Relaxed structures from a DFT study of these cases:
- an O vacancy with 2 N in place of 2 O beside it near the interface of amorphous SiO2 on amorphous InGaZnO4 (model 2)
- an O vacancy near the interface of amorphous SiO2 on amorphous InGaZnO4 (model 2)

They can include metastable forms and reference structures, such as a clean host or a free molecule. Learned potentials proposed many of the starting structures, and made any amorphous part.

A periodic cell (Ga20In20N2O147Si35Zn20, charge -1, net moment 1 μB), relaxed in r2SCAN:
244
Lattice="11 0 0 0 11 0 0 0 26.7144" pbc="T T T"
O 6.984 1.443 0.118
In 8.414 5.804 0.124
In 10.991 9.004 0.072
Zn 9.024 1.125 0.225
O 3.519 9.024 0.151
O 7.239 3.949 0.523
Zn 10.715 3.485 0.595
O 6.703 6.917 0.753
O 6.789 9.494 0.901
Zn 5.897 0.192 0.99
O 9.733 10.511 0.987
Ga 2.539 10.492 1.105
Zn 2.667 7.527 1.249
O 9.696 7.758 1.265
Zn 2.367 2.539 1.695
O 3.971 6.18 1.655
O 4.223 0.062 1.772
O 9.522 2.374 1.753
O 1.413 9.157 1.798
O 1.019 4.035 1.976
O 1.618 0.849 2.104
O 9.072 5.284 2.094
In 8.473 9.202 2.273
Zn 10.58 0.704 2.436
Zn 10.691 6.561 2.381
In 7.876 3.405 2.566
In 5.688 6.665 2.61
O 3.552 3.285 2.945
O 1.505 6.792 2.866
In 2.842 5.203 3.164
O 6.627 1.939 3.349
Ga 4.574 10.236 3.435
O 7.461 7.611 3.456
O 3.599 8.699 3.547
O 6.718 5.043 3.64
Ga 1.667 8.569 3.639
O 8.973 10.767 3.555
In 0.019 3.636 3.751
Ga 8.459 5.929 3.84
O 6.379 10.158 3.751
Zn 4.848 2.369 4.009
Zn 1.962 0.907 4.208
O 0.164 1.673 4.209
Ga 7.393 0.614 4.441
O 9.09 3.999 4.374
O 4.412 6.223 4.422
O 10.064 6.638 4.386
O 3.896 0.61 4.475
O 1.014 10.158 4.503
O 1.549 4.583 5.029
Zn 10.17 0.111 5.12
Zn 6.834 8.629 5.117
Ga 5.703 5.124 5.351
Ga 3.65 7.646 5.488
N 1.731 7.85 5.503
O 4.55 3.6 5.588
O 8.668 1.273 5.672
O 4.967 8.965 5.941
Ga 2.745 3.554 6.106
In 0.344 6.305 6.057
O 6.656 6.717 6.132
O 6.186 0.968 6.219
O 8.175 9.559 6.157
O 2.321 1.745 6.258
Ga 1.276 9.525 6.303
In 9.013 3.197 6.397
O 7.013 4.206 6.412
In 4.339 0.06 6.501
O 0.026 10.806 6.932
O 9.531 5.223 7.028
O 4.019 6.58 7.051
Zn 7.82 0.354 7.307
Zn 6.127 2.683 7.277
Ga 7.756 5.771 7.317
O 2.725 9.998 7.322
Ga 0.883 1.401 7.436
O 10.843 2.918 7.457
Zn 5.548 7.723 7.489
Ga 9.077 8.852 7.57
O 2.745 4.048 7.868
O 8.008 2.246 8.139
N 1.007 6.246 8.181
Ga 2.897 5.892 8.324
O 8.345 7.34 8.35
Zn 10.981 4.584 8.506
O 4.478 0.647 8.602
O 8.337 10.107 8.816
Zn 3.328 2.478 8.873
O 5.386 3.103 9.004
O 5.456 8.751 9.031
O 1.661 1.385 9.11
O 7.161 5.296 9.075
In 3.593 9.752 9.206
Ga 0.736 7.704 9.422
O 2.638 7.871 9.733
Ga 8.622 2.701 9.793
O 4.07 5.721 9.825
Ga 5.616 4.695 9.901
Ga 8.723 6.172 9.853
O 0.47 9.512 10.029
Zn 9.821 10.54 10.021
O 9.491 4.387 10.133
O 9.952 1.481 10.169
In 7.032 8.972 10.321
In 5.325 1.391 10.424
O 10.336 7.035 10.426
Ga 0.681 1.988 10.525
O 3.682 2.612 10.851
O 1.05 3.772 10.934
O 7.372 2.175 11.104
O 3.481 10.594 11.104
Ga 3.676 7.099 11.166
O 7.858 7.14 11.192
O 6.095 10.651 11.328
O 8.731 9.746 11.562
Ga 2.77 3.911 11.668
O 5.881 4.755 11.747
In 1.562 10.08 11.737
Zn 10.61 4.734 11.893
O 5.286 7.881 11.878
O 0.88 1.063 12.098
O 2.966 5.688 12.267
In 9.645 7.945 12.312
In 7.659 0.421 12.434
O 2.708 8.265 12.418
Zn 6.928 3.411 12.657
In 6.667 6.426 12.769
In 4.387 9.667 12.789
O 10.755 6.285 12.981
Zn 1.447 7.034 13.229
O 0.28 9.095 13.314
O 2.668 3.391 13.447
O 6.2 1.852 13.492
O 8.082 4.748 13.533
O 10.354 3.467 13.617
O 2.425 10.541 13.828
O 8.98 0.751 13.883
In 0.98 2.107 13.858
O 8.13 7.593 13.863
O 5.613 10.484 14.218
In 3.479 5.083 14.27
O 5.289 6.23 14.436
Si 1.131 9.874 14.495
Si 9.19 4.112 14.568
Si 5.629 1.006 14.761
O 0.161 0.071 15.044
O 2.182 6.478 15.135
Si 9.524 0.004 15.171
O 4.171 1.544 15.24
O 8.309 3.056 15.444
Si 8.155 8.127 15.386
O 8.942 9.521 15.36
O 4.027 8.245 15.642
O 1.639 2.474 15.723
Si 5.298 7.243 15.734
O 9.856 5.033 15.757
O 1.433 8.906 15.751
O 6.599 8.153 15.861
O 6.604 1.178 16.063
Si 3.165 2.417 16.127
Si 2.521 7.767 16.069
O 3.883 3.988 16.169
O 9.189 0.808 16.526
Si 7.993 1.887 16.502
O 8.888 7.264 16.523
O 5.085 6.227 16.982
Si 9.4 5.849 17.079
Si 4.641 4.748 17.442
O 3.167 1.952 17.666
O 2.542 7.53 17.655
O 5.908 3.901 17.894
O 8.221 5.099 17.902
O 7.98 2.453 18.017
O 10.559 6.161 18.17
O 0.751 0.776 18.407
Si 7.401 3.861 18.526
O 3.617 4.836 18.663
Si 2.019 1.772 18.779
Si 2.567 7.921 19.22
O 1.392 3.185 19.254
O 9.876 9.764 19.258
O 2.988 9.456 19.484
Si 10.854 0.051 19.562
Si 10.849 6.541 19.725
O 1.118 7.534 19.801
O 2.892 1.087 19.966
O 3.633 7.04 20.038
O 7.385 3.905 20.138
Si 3.786 5.447 20.162
O 9.914 1.132 20.342
O 9.675 7.418 20.441
O 0.122 5.141 20.515
Si 2.557 10.618 20.539
Si 9.286 8.985 20.604
O 0.959 10.523 20.64
Si 1.252 3.979 20.66
O 5.249 5.236 20.735
O 2.647 4.724 21.043
O 7.693 9.05 20.959
Si 6.49 4.449 21.378
Si 9.383 0.59 21.786
O 0.975 2.844 21.774
O 9.817 9.979 21.831
O 7.761 0.538 21.878
O 3.195 10.505 21.989
O 5.869 3.222 22.223
Si 7.235 10.013 22.219
O 7.314 5.469 22.287
O 5.644 9.868 22.313
O 10.024 1.516 22.937
Si 4.404 10.607 23.032
Si 0.453 2.255 23.18
O 4.897 1.095 23.401
O 9.611 4.995 23.399
O 8.791 7.412 23.364
Si 8.251 5.883 23.54
Si 5.318 2.631 23.606
O 7.845 9.746 23.703
O 1.379 1.203 24.01
O 3.958 3.366 24.155
O 0.466 3.48 24.212
O 0.935 6.004 24.265
Si 8.862 8.671 24.388
O 3.885 9.908 24.378
Si 10.771 4.894 24.497
O 6.476 2.846 24.729
O 3.216 7.345 24.784
O 10.307 9.158 24.837
O 7.568 5.647 24.952
Si 2.054 6.373 25.379
O 5.578 8.317 25.448
Si 3.995 8.648 25.378
Si 1.214 1.244 25.643
Si 3.463 3.518 25.691
O 8.144 8.202 25.788
O 2.753 4.954 25.885
O 10.231 4.9 26.042
O 10.789 1.806 26.167
O 2.385 2.353 26.215
O 1.551 10.787 26.24
Si 6.377 2.912 26.355
O 4.765 3.171 26.636
O 1.305 7.147 26.577
Si 6.727 8.257 26.556

A periodic cell (Ga20In20N2O147Si35Zn20), relaxed in r2SCAN:
244
Lattice="11 0 0 0 11 0 0 0 26.7144" pbc="T T T"
O 6.999 1.434 0.132
In 8.431 5.781 0.1
In 0 8.993 0.054
O 3.534 9.003 0.149
Zn 9.045 1.121 0.217
O 7.252 3.935 0.526
Zn 10.755 3.473 0.567
O 6.718 6.888 0.735
Zn 5.895 0.152 0.931
O 6.794 9.463 0.895
O 9.744 10.505 0.989
Ga 2.549 10.472 1.088
Zn 2.675 7.503 1.23
O 9.717 7.755 1.264
Zn 2.42 2.513 1.666
O 3.974 6.154 1.651
O 4.233 0.053 1.753
O 9.569 2.371 1.763
O 1.427 9.138 1.792
O 1.066 4.014 1.955
O 1.637 0.836 2.099
O 9.096 5.275 2.081
In 8.486 9.188 2.254
Zn 10.603 0.679 2.425
Zn 10.708 6.552 2.367
In 7.899 3.387 2.551
In 5.708 6.626 2.575
O 1.518 6.769 2.87
O 3.556 3.248 2.981
In 2.848 5.171 3.145
O 6.665 1.938 3.379
O 7.466 7.594 3.434
Ga 4.576 10.235 3.412
O 6.741 5.033 3.637
Ga 1.676 8.55 3.622
O 3.609 8.689 3.567
O 8.991 10.736 3.566
In 0.028 3.587 3.694
O 6.378 10.151 3.748
Ga 8.482 5.919 3.814
Zn 4.885 2.356 4.02
Zn 1.986 0.901 4.176
O 0.179 1.643 4.227
O 9.117 3.969 4.349
Ga 7.422 0.585 4.433
O 4.445 6.209 4.412
O 10.069 6.639 4.391
O 3.912 0.602 4.468
O 1.054 10.146 4.494
O 1.562 4.54 5.022
Zn 10.201 0.071 5.122
Zn 6.772 8.597 5.054
Ga 5.726 5.129 5.344
Ga 3.661 7.631 5.455
N 1.736 7.827 5.501
O 4.58 3.583 5.627
O 8.688 1.219 5.699
In 0.382 6.239 6.023
O 4.966 8.941 5.961
Ga 2.752 3.512 6.105
O 8.121 9.564 6.095
O 6.18 0.999 6.218
O 6.71 6.757 6.176
O 2.345 1.698 6.287
Ga 1.351 9.518 6.275
In 9.058 3.15 6.361
O 7.057 4.227 6.376
In 4.352 0.065 6.496
O 0.04 10.698 6.941
O 9.61 5.131 6.96
O 4.014 6.529 7.015
Zn 6.074 2.752 7.218
Ga 7.867 5.756 7.248
Zn 7.773 0.483 7.349
O 2.76 9.997 7.337
Ga 0.892 1.315 7.451
O 10.86 2.835 7.475
Zn 5.495 7.666 7.511
Ga 8.537 8.889 7.649
O 2.728 4.017 7.871
O 7.996 2.314 8.136
N 1.014 6.236 8.185
O 8.835 7.261 8.222
Ga 2.898 5.859 8.307
Zn 0.026 4.528 8.482
O 4.506 0.682 8.611
Zn 3.308 2.442 8.866
O 8.177 10.181 8.869
O 5.431 3.187 8.98
O 7.152 5.535 8.993
O 5.498 8.762 9.013
O 1.666 1.308 9.128
In 3.626 9.782 9.223
Ga 0.745 7.638 9.481
Ga 8.639 2.684 9.799
Ga 5.66 4.789 9.843
O 4.096 5.789 9.793
O 2.619 7.921 9.779
Ga 8.771 6.176 9.86
O 0.335 9.433 10.034
O 9.952 1.441 10.128
O 9.462 4.377 10.107
Zn 9.717 10.515 10.086
In 5.398 1.493 10.387
Ga 0.673 1.954 10.521
O 10.403 6.911 10.529
In 6.852 8.961 10.545
O 3.692 2.615 10.816
O 1.037 3.752 10.902
O 7.396 2.168 11.117
O 3.416 10.548 11.122
Ga 3.66 7.113 11.186
O 7.874 7.146 11.174
O 6.007 10.731 11.361
O 8.634 9.735 11.61
Ga 2.76 3.889 11.65
O 5.953 4.784 11.678
In 1.504 10.037 11.694
Zn 10.638 4.771 11.885
O 5.294 7.93 11.888
O 0.86 1.035 12.094
O 2.987 5.661 12.246
In 9.645 7.938 12.34
In 7.565 0.413 12.532
O 2.697 8.233 12.467
Zn 6.966 3.434 12.638
In 6.689 6.412 12.782
In 4.294 9.711 12.869
O 10.745 6.279 13.059
Zn 1.447 6.998 13.274
O 0.255 9.128 13.279
O 2.655 3.367 13.421
O 6.18 1.932 13.52
O 8.097 4.767 13.529
O 10.361 3.479 13.602
O 2.419 10.536 13.836
O 8.992 0.76 13.871
In 0.96 2.095 13.853
O 8.119 7.601 13.856
O 5.662 10.541 14.18
In 3.476 5.045 14.268
O 5.279 6.221 14.405
Si 1.115 9.868 14.482
Si 9.209 4.128 14.566
Si 5.626 1.055 14.777
O 0.158 0.065 15.047
Si 9.518 0.01 15.17
O 4.147 1.519 15.246
O 2.193 6.437 15.151
O 8.922 9.531 15.34
O 8.329 3.063 15.43
Si 8.141 8.135 15.385
O 4.011 8.244 15.593
O 1.63 2.479 15.711
Si 5.281 7.237 15.705
O 1.403 8.858 15.705
O 9.864 5.048 15.756
O 6.577 8.154 15.834
O 6.601 1.218 16.072
Si 3.148 2.406 16.135
Si 2.516 7.751 16.058
O 3.885 3.967 16.163
O 9.182 0.811 16.523
Si 8.004 1.91 16.504
O 8.877 7.274 16.515
O 5.058 6.224 16.949
Si 9.404 5.865 17.078
Si 4.639 4.743 17.434
O 2.552 7.558 17.645
O 3.151 1.941 17.669
O 5.919 3.915 17.878
O 8.224 5.121 17.901
O 8.001 2.478 18.013
O 10.566 6.182 18.16
O 0.743 0.773 18.412
Si 7.408 3.879 18.524
O 3.619 4.83 18.655
Si 2.008 1.768 18.789
O 1.385 3.186 19.25
Si 2.575 7.928 19.219
O 9.871 9.763 19.259
O 2.994 9.461 19.491
Si 10.849 0.047 19.569
Si 10.853 6.548 19.72
O 1.127 7.534 19.795
O 2.884 1.09 19.977
O 3.644 7.037 20.021
O 7.387 3.913 20.133
Si 3.784 5.444 20.156
O 9.909 1.127 20.349
O 9.679 7.417 20.44
O 0.116 5.143 20.504
Si 2.553 10.618 20.548
Si 9.284 8.981 20.604
O 0.955 10.518 20.644
Si 1.246 3.983 20.654
O 5.243 5.225 20.737
O 2.64 4.73 21.034
O 7.69 9.043 20.958
Si 6.492 4.45 21.375
Si 9.381 0.583 21.793
O 0.971 2.847 21.771
O 9.813 9.972 21.835
O 7.759 0.531 21.892
O 3.188 10.505 21.999
O 5.889 3.217 22.226
Si 7.232 10.003 22.218
O 7.318 5.475 22.277
O 5.641 9.859 22.311
O 10.029 1.506 22.943
Si 4.406 10.602 23.032
Si 0.459 2.246 23.173
O 4.905 1.087 23.404
O 9.616 4.973 23.39
O 8.818 7.396 23.364
Si 8.262 5.872 23.528
Si 5.333 2.622 23.602
O 7.838 9.723 23.705
O 1.391 1.194 24
O 3.975 3.362 24.153
O 0.479 3.465 24.216
O 0.941 5.994 24.252
Si 8.871 8.661 24.378
O 3.896 9.904 24.386
Si 10.781 4.88 24.482
O 6.486 2.828 24.734
O 3.222 7.333 24.778
O 10.31 9.167 24.831
O 7.575 5.63 24.939
Si 2.059 6.36 25.366
O 5.588 8.296 25.439
Si 4.005 8.634 25.369
Si 1.227 1.229 25.63
Si 3.475 3.51 25.683
O 8.163 8.181 25.785
O 2.756 4.941 25.881
O 10.247 4.889 26.033
O 10.805 1.79 26.165
O 2.402 2.336 26.212
O 1.558 10.771 26.233
Si 6.385 2.899 26.356
Si 6.74 8.23 26.539
O 4.772 3.164 26.641
O 1.31 7.133 26.568

A periodic cell (Ga20In20N2O147Si35Zn20), relaxed in r2SCAN:
244
Lattice="11 0 0 0 11 0 0 0 26.7144" pbc="T T T"
In 10.991 8.996 0.035
O 6.988 1.429 0.147
In 8.429 5.775 0.092
O 3.532 9.01 0.133
Zn 9.037 1.113 0.218
O 7.238 3.934 0.53
Zn 10.743 3.469 0.552
O 6.719 6.892 0.713
O 6.793 9.463 0.896
Zn 5.896 0.151 0.973
O 9.748 10.505 1.001
Ga 2.545 10.475 1.076
Zn 2.671 7.499 1.2
O 9.708 7.748 1.233
O 3.972 6.148 1.618
O 9.559 2.366 1.75
Zn 2.416 2.511 1.661
O 4.221 0.049 1.769
O 1.416 9.135 1.756
O 1.067 4.016 1.928
O 1.644 0.834 2.095
O 9.1 5.264 2.059
Zn 10.704 6.542 2.332
In 8.488 9.175 2.251
Zn 10.616 0.683 2.417
In 5.706 6.62 2.549
In 7.886 3.364 2.553
O 1.516 6.768 2.831
O 3.522 3.224 3.02
In 2.848 5.171 3.117
O 6.647 1.919 3.396
O 7.456 7.589 3.417
Ga 4.548 10.236 3.431
O 6.737 5.02 3.605
Ga 1.636 8.552 3.579
O 3.572 8.692 3.567
O 8.953 10.71 3.583
In 0.029 3.615 3.674
Ga 8.475 5.918 3.786
O 6.342 10.134 3.772
Zn 4.869 2.335 4.057
Zn 1.995 0.93 4.196
O 0.173 1.666 4.195
O 9.115 3.982 4.327
O 10.059 6.654 4.343
O 4.438 6.207 4.372
O 1.009 10.164 4.419
O 3.913 0.575 4.538
Ga 7.395 0.56 4.466
O 1.545 4.59 5.004
Zn 10.188 0.098 5.089
Zn 6.788 8.577 5.069
Ga 5.746 5.134 5.319
Ga 3.619 7.63 5.388
N 1.691 7.849 5.466
O 4.587 3.611 5.627
O 8.702 1.256 5.668
In 0.334 6.287 6.01
O 4.937 8.882 5.974
Ga 2.756 3.572 6.062
O 6.689 6.719 6.127
O 2.287 1.788 6.224
Ga 1.297 9.557 6.192
O 7.984 9.585 6.215
O 6.213 0.997 6.26
In 9.058 3.183 6.342
O 7.078 4.226 6.368
In 4.472 10.937 6.544
O 9.635 5.152 6.918
O 3.942 6.487 6.944
O 0.057 10.783 6.897
Zn 6.128 2.747 7.222
Ga 7.879 5.789 7.238
O 2.721 10.024 7.235
Zn 7.925 0.474 7.338
Ga 0.878 1.398 7.377
Zn 5.347 7.573 7.525
O 10.822 2.869 7.554
Ga 7.993 8.832 7.841
O 2.682 4.035 7.852
O 8.03 2.35 8.128
N 1.012 6.288 8.202
O 8.848 7.261 8.162
Ga 2.87 5.865 8.286
Zn 0.016 4.592 8.479
O 4.406 0.655 8.637
O 6.314 8.589 8.705
Zn 3.367 2.524 8.82
O 8.317 10.312 8.908
O 5.412 3.174 8.97
O 7.197 5.476 9.002
O 1.681 1.272 9.098
In 2.815 10.282 9.256
Ga 0.818 7.718 9.462
O 4.133 5.855 9.723
O 2.697 8.053 9.697
Ga 8.681 2.75 9.771
Ga 5.676 4.795 9.821
Ga 8.803 6.278 9.81
O 0.623 9.649 9.982
Zn 9.858 10.534 9.996
O 9.512 4.47 10.113
O 9.972 1.505 10.203
In 5.359 1.449 10.386
Ga 0.709 1.977 10.528
O 10.386 7.203 10.473
In 6.92 8.992 10.615
O 3.671 2.636 10.796
O 1.061 3.77 10.879
O 7.396 2.224 11.069
Ga 3.666 7.192 11.105
O 7.907 7.139 11.211
O 3.382 10.68 11.199
O 6.059 10.743 11.403
Ga 2.776 3.942 11.633
O 8.745 9.775 11.607
O 5.895 4.799 11.675
O 5.312 7.973 11.805
Zn 10.614 4.731 11.875
In 1.498 10.088 11.922
O 0.874 1.096 12.135
O 3.009 5.726 12.191
In 7.722 0.519 12.415
In 9.641 7.95 12.381
O 2.718 8.281 12.435
Zn 6.899 3.442 12.618
In 6.681 6.414 12.77
In 4.341 9.739 12.83
O 10.777 6.278 12.968
Zn 1.459 7.037 13.244
O 2.624 3.453 13.409
O 0.268 9.082 13.422
O 6.225 1.873 13.476
O 8.037 4.768 13.53
O 10.315 3.511 13.591
O 9.042 0.802 13.877
In 0.935 2.174 13.873
O 8.108 7.598 13.876
O 2.4 10.516 13.938
In 3.47 5.116 14.248
O 5.574 10.519 14.251
O 5.259 6.298 14.389
Si 9.159 4.148 14.564
Si 1.105 9.873 14.628
Si 5.613 1.054 14.751
O 0.145 0.083 15.13
O 2.17 6.495 15.132
Si 9.504 0.036 15.189
O 4.148 1.62 15.172
O 8.901 9.557 15.32
O 8.308 3.076 15.439
Si 8.127 8.16 15.396
O 3.992 8.27 15.647
O 1.625 2.541 15.713
O 9.821 5.09 15.729
Si 5.274 7.282 15.718
O 6.569 8.198 15.847
O 1.392 8.889 15.865
O 6.565 1.242 16.062
Si 3.155 2.46 16.11
Si 2.509 7.757 16.112
O 3.872 4.027 16.156
O 9.132 0.818 16.54
Si 7.963 1.924 16.511
O 8.867 7.312 16.534
O 5.088 6.244 16.945
Si 9.385 5.889 17.074
Si 4.635 4.777 17.437
O 3.163 1.949 17.629
O 2.575 7.479 17.684
O 5.903 3.933 17.887
O 8.209 5.136 17.892
O 7.972 2.492 18.018
O 10.563 6.181 18.144
O 0.752 0.767 18.381
Si 7.393 3.899 18.528
O 3.614 4.864 18.657
Si 2.02 1.762 18.753
O 1.396 3.177 19.224
Si 2.573 7.907 19.246
O 9.885 9.752 19.233
Si 10.856 0.044 19.541
O 2.991 9.445 19.482
Si 10.847 6.537 19.71
O 1.115 7.527 19.803
O 2.904 1.079 19.93
O 7.393 3.934 20.134
O 3.63 7.034 20.083
Si 3.777 5.438 20.175
O 9.908 1.122 20.314
O 9.667 7.407 20.42
O 0.112 5.125 20.48
Si 2.56 10.619 20.525
Si 1.241 3.963 20.634
Si 9.284 8.976 20.578
O 0.962 10.53 20.623
O 5.235 5.207 20.746
O 7.69 9.041 20.927
O 2.632 4.704 21.033
Si 6.497 4.455 21.384
O 0.962 2.822 21.742
O 7.754 0.528 21.848
Si 9.377 0.58 21.759
O 9.813 9.97 21.805
O 3.192 10.524 21.978
O 5.915 3.213 22.234
Si 7.228 10.003 22.185
O 7.311 5.496 22.275
O 5.637 9.855 22.28
O 10.018 1.499 22.915
Si 4.41 10.601 23.014
Si 0.449 2.235 23.151
O 4.922 1.08 23.395
O 9.613 4.982 23.371
O 8.823 7.409 23.353
Si 8.264 5.887 23.521
Si 5.344 2.614 23.603
O 7.835 9.734 23.672
O 1.378 1.186 23.984
O 3.981 3.351 24.144
O 0.469 3.461 24.185
O 0.944 5.986 24.229
Si 8.867 8.68 24.36
O 3.89 9.898 24.359
Si 10.779 4.878 24.462
O 6.488 2.82 24.744
O 3.226 7.331 24.764
O 10.304 9.194 24.813
O 7.579 5.643 24.932
Si 2.059 6.357 25.345
O 5.588 8.308 25.427
Si 4.004 8.636 25.353
Si 1.217 1.227 25.614
Si 3.471 3.504 25.671
O 8.159 8.21 25.766
O 2.755 4.938 25.86
O 10.246 4.884 26.012
O 10.793 1.786 26.149
O 2.392 2.336 26.194
O 1.554 10.773 26.22
Si 6.376 2.892 26.365
O 1.304 7.131 26.541
Si 6.74 8.241 26.528
O 4.76 3.156 26.64

A periodic cell (Ga20In20N2O147Si35Zn20, charge +1, net moment 1 μB), relaxed in r2SCAN:
244
Lattice="11 0 0 0 11 0 0 0 26.7144" pbc="T T T"
In 10.994 8.996 0.024
In 8.429 5.749 0.079
O 3.577 9.009 0.122
Zn 9.073 1.136 0.215
O 7.029 1.429 0.153
O 7.27 3.919 0.533
Zn 10.787 3.496 0.567
O 6.716 6.861 0.718
Zn 5.927 0.129 0.92
O 6.806 9.434 0.888
Ga 2.599 10.499 1.031
O 9.758 10.513 0.987
Zn 2.709 7.501 1.149
O 9.764 7.787 1.302
Zn 2.436 2.507 1.673
O 3.941 6.167 1.678
O 1.48 9.145 1.706
O 4.268 0.026 1.759
O 9.624 2.392 1.804
O 1.083 4.036 1.987
O 1.676 0.812 2.123
O 9.097 5.285 2.08
In 8.489 9.188 2.254
Zn 10.612 0.649 2.423
Zn 10.699 6.553 2.408
In 7.911 3.377 2.554
In 5.72 6.589 2.553
O 3.564 3.261 2.982
O 1.498 6.826 2.998
In 2.818 5.173 3.166
O 6.668 1.941 3.394
O 7.458 7.58 3.418
Ga 4.601 10.244 3.43
Ga 1.71 8.616 3.469
O 6.743 5.016 3.634
O 8.989 10.744 3.558
In 0.018 3.476 3.677
O 3.588 8.71 3.651
Ga 8.474 5.915 3.809
O 6.395 10.145 3.753
Zn 4.884 2.366 4.023
Zn 1.994 0.853 4.209
O 0.181 1.528 4.244
O 9.139 3.958 4.356
O 4.446 6.213 4.403
O 10.04 6.654 4.418
O 3.918 0.595 4.484
Ga 7.417 0.592 4.454
O 1.08 9.981 4.539
O 1.531 4.515 5.012
Zn 6.821 8.585 5.056
Zn 10.125 10.987 5.165
Ga 5.725 5.126 5.338
Ga 3.718 7.66 5.434
O 4.571 3.589 5.629
O 8.684 1.219 5.724
N 1.747 7.756 5.739
In 0.294 6.143 6.037
O 5.011 8.959 5.963
O 8.262 9.507 6.008
Ga 2.743 3.514 6.106
O 6.198 0.999 6.226
O 6.691 6.752 6.171
O 2.335 1.698 6.269
In 9.051 3.159 6.375
O 7.052 4.23 6.369
Ga 1.348 9.51 6.371
In 4.376 0.067 6.519
O 0.049 10.713 6.936
O 9.585 5.133 6.994
O 3.994 6.567 7.007
Zn 6.069 2.768 7.23
Ga 7.839 5.762 7.263
Zn 7.777 0.533 7.397
Ga 0.89 1.345 7.447
O 2.792 9.989 7.351
O 10.873 2.87 7.456
Zn 5.5 7.669 7.523
Ga 8.557 8.907 7.623
O 2.717 4.036 7.865
O 7.991 2.36 8.147
N 1.007 6.257 8.175
O 8.78 7.274 8.223
Ga 2.896 5.879 8.309
O 4.511 0.688 8.618
Zn 0.03 4.523 8.559
O 8.194 10.209 8.824
Zn 3.313 2.465 8.871
O 5.408 3.19 8.982
O 7.143 5.521 9.003
O 5.51 8.777 9.008
O 1.671 1.326 9.113
In 3.64 9.79 9.252
Ga 0.744 7.67 9.482
Ga 8.632 2.701 9.819
O 4.095 5.8 9.783
O 2.622 7.92 9.763
Ga 5.649 4.787 9.857
Ga 8.761 6.19 9.862
O 0.353 9.473 10.002
O 9.954 1.456 10.095
O 9.468 4.394 10.108
Zn 9.713 10.527 10.086
In 5.381 1.5 10.413
Ga 0.674 1.959 10.512
O 10.387 6.956 10.503
In 6.84 8.95 10.561
O 3.675 2.625 10.82
O 1.024 3.775 10.849
O 7.388 2.175 11.12
O 3.413 10.562 11.139
Ga 3.651 7.115 11.189
O 7.86 7.139 11.181
O 6.005 10.732 11.349
Ga 2.736 3.9 11.646
O 8.627 9.736 11.586
O 5.938 4.78 11.686
In 1.493 10.054 11.7
Zn 10.624 4.741 11.912
O 5.281 7.933 11.889
O 0.848 1.052 12.086
O 2.978 5.667 12.241
In 9.631 7.94 12.344
In 7.545 0.406 12.541
O 2.678 8.239 12.454
Zn 6.956 3.435 12.653
In 6.676 6.407 12.793
In 4.271 9.701 12.894
O 10.739 6.28 13.032
Zn 1.438 6.998 13.275
O 0.236 9.135 13.269
O 2.608 3.38 13.409
O 6.157 1.93 13.508
O 8.092 4.772 13.522
O 10.349 3.478 13.595
O 2.396 10.539 13.832
O 8.985 0.76 13.859
In 0.942 2.085 13.867
O 8.105 7.607 13.851
O 5.656 10.545 14.173
In 3.455 5.038 14.275
O 5.26 6.219 14.401
Si 1.093 9.868 14.482
Si 9.199 4.132 14.566
Si 5.609 1.06 14.774
O 0.141 0.07 15.042
O 2.176 6.439 15.143
Si 9.499 0.013 15.165
O 4.127 1.521 15.233
O 8.906 9.533 15.329
O 8.318 3.064 15.421
Si 8.125 8.137 15.383
O 3.992 8.249 15.57
O 1.619 2.486 15.715
O 9.86 5.053 15.747
Si 5.262 7.241 15.699
O 1.381 8.854 15.697
O 6.56 8.156 15.824
O 6.585 1.228 16.064
Si 3.138 2.406 16.139
Si 2.5 7.754 16.053
O 3.875 3.967 16.16
O 9.163 0.813 16.516
Si 7.988 1.915 16.501
O 8.865 7.275 16.506
O 5.031 6.233 16.942
Si 9.404 5.871 17.073
Si 4.631 4.748 17.431
O 2.547 7.566 17.638
O 3.149 1.935 17.668
O 5.921 3.929 17.859
O 8.231 5.122 17.898
O 7.991 2.481 18.009
O 10.569 6.196 18.147
O 0.737 0.777 18.411
Si 7.404 3.886 18.517
O 3.618 4.824 18.657
Si 2.003 1.77 18.789
O 1.383 3.191 19.244
Si 2.575 7.931 19.214
O 9.867 9.767 19.257
O 2.991 9.464 19.488
Si 10.845 0.05 19.568
Si 10.852 6.552 19.711
O 1.13 7.532 19.793
O 2.877 1.095 19.978
O 3.65 7.04 20.008
O 7.379 3.918 20.124
Si 3.779 5.447 20.155
O 9.905 1.127 20.356
O 9.678 7.418 20.434
O 0.103 5.144 20.493
Si 2.548 10.62 20.543
Si 1.238 3.991 20.644
Si 9.284 8.981 20.599
O 0.95 10.519 20.643
O 5.231 5.221 20.752
O 2.627 4.743 21.031
O 7.691 9.04 20.953
Si 6.491 4.453 21.37
Si 9.384 0.578 21.799
O 0.965 2.858 21.766
O 9.81 9.965 21.839
O 7.762 0.526 21.912
O 3.182 10.511 21.997
O 5.912 3.217 22.233
Si 7.233 9.995 22.213
O 7.324 5.481 22.265
O 5.64 9.86 22.293
O 10.038 1.497 22.952
Si 4.41 10.605 23.012
Si 0.463 2.248 23.163
O 4.91 1.086 23.403
O 9.616 4.953 23.39
O 8.841 7.379 23.367
Si 8.266 5.861 23.516
Si 5.35 2.615 23.599
O 7.821 9.694 23.707
O 1.404 1.204 23.996
O 3.997 3.362 24.16
O 0.486 3.458 24.224
O 0.948 5.986 24.242
Si 8.876 8.65 24.367
O 3.914 9.899 24.37
Si 10.787 4.874 24.473
O 6.501 2.804 24.743
O 3.235 7.325 24.771
O 10.31 9.182 24.816
O 7.57 5.615 24.926
Si 2.07 6.349 25.347
Si 4.036 8.626 25.336
O 5.615 8.275 25.414
Si 1.241 1.248 25.619
Si 3.497 3.511 25.686
O 8.195 8.155 25.792
O 2.772 4.94 25.883
O 10.261 4.894 26.032
O 10.825 1.804 26.186
O 2.418 2.341 26.225
O 1.573 10.786 26.217
Si 6.4 2.884 26.359
Si 6.758 8.206 26.523
O 1.318 7.12 26.558
O 4.79 3.16 26.653
